Relaxed structures from a DFT study of the aqueous cleavage of the Hf-O bond of Hf(OH)3-OHf(OH)3 (a cluster model of HfO2) by F⁻; 1 further explicit water

They can include metastable forms and fragments. Learned potentials proposed many of the starting structures.

The reactants' complex (1 F, 8 H, 2 Hf and 8 O atoms, charge -1, singlet), relaxed in B3LYP-D4 in a continuum of water:
19
pbc="F F F"
O -0.331 -1.991 2.879
Hf 0.452 -1.258 1.17
O -0.392 -2.579 -0.103
O 2.391 -1.365 1.777
O -0.435 0.531 1.171
Hf -1.036 1.832 -0.182
O -2.556 2.977 0.453
O 0.58 2.938 -0.632
O -1.672 0.877 -1.791
F -0.31 -1.247 -2.513
O 1.432 -0.592 -0.856
H -0.124 -2.823 3.324
H -0.483 -2.298 -1.04
H 3.133 -1.277 1.163
H -2.644 3.35 1.342
H 0.751 3.32 -1.504
H -1.208 0.055 -2.113
H 1.673 0.345 -0.928
H 0.779 -0.795 -1.617

The products' complex (1 F, 8 H, 2 Hf and 8 O atoms, charge -1, singlet), relaxed in B3LYP-D4 in a continuum of water:
19
pbc="F F F"
O 2.803 3.429 0.197
Hf 1.525 1.888 0.088
O 0.456 1.55 1.72
O 2.522 0.215 -0.314
O 0.223 2.148 -1.401
Hf -1.177 -1.489 -0.438
O -0.912 -0.786 1.495
O -2.422 -2.966 0.176
O -1.866 0.349 -1.011
F -1.442 -2.163 -2.339
O 0.821 -1.924 -0.595
H 2.828 4.093 0.901
H -0.076 0.708 1.723
H 1.972 -0.601 -0.428
H -0.71 -1.381 2.23
H -2.695 -3.001 1.104
H -2.405 0.857 -0.388
H -0.551 1.534 -1.37
H 1.106 -2.46 -1.35

An intermediate (1 F, 8 H, 2 Hf and 8 O atoms, charge -1, singlet), relaxed in B3LYP-D4 in a continuum of water:
19
pbc="F F F"
O 2.704 1.04 1.034
Hf 1.502 -0.599 0.862
O 2.948 -1.873 0.25
O 0.997 -1.688 2.504
O 0.323 -0.754 -0.717
Hf -1.303 -0.197 -1.725
O -1.786 1.12 -0.166
O -3.058 -1.213 -1.446
O -1.161 1.357 -3.049
F -0.966 -1.434 -3.304
O -0.024 0.924 1.658
H 3.647 0.955 0.834
H 3.764 -2.071 0.73
H 0.306 -1.376 3.105
H -2.586 1.654 -0.072
H -3.61 -0.981 -0.687
H -1.237 2.258 -2.707
H 0.32 1.792 1.917
H -0.778 1.087 0.978

An intermediate (1 F, 8 H, 2 Hf and 8 O atoms, charge -1, singlet), relaxed in B3LYP-D4 in a continuum of water:
19
pbc="F F F"
O -1.483 -1.268 1.192
Hf -1.56 0.636 0.435
O -0.181 1.902 1.165
O -3.057 1.3 1.613
O 0.024 -0.08 -0.931
Hf 2.017 -0.716 -0.395
O 2.245 -1.376 -2.301
O 2.347 1.225 0.145
O 1.218 -1.913 1.004
F 3.888 -1.32 0.024
O -2.608 1.039 -1.267
H -2.006 -1.488 1.975
H 0.749 1.784 0.866
H -4.018 1.343 1.542
H 1.525 -1.371 -2.947
H 3.13 1.473 0.658
H 0.251 -1.796 1.159
H -2.192 1.001 -2.139
H -0.291 -0.375 -1.797
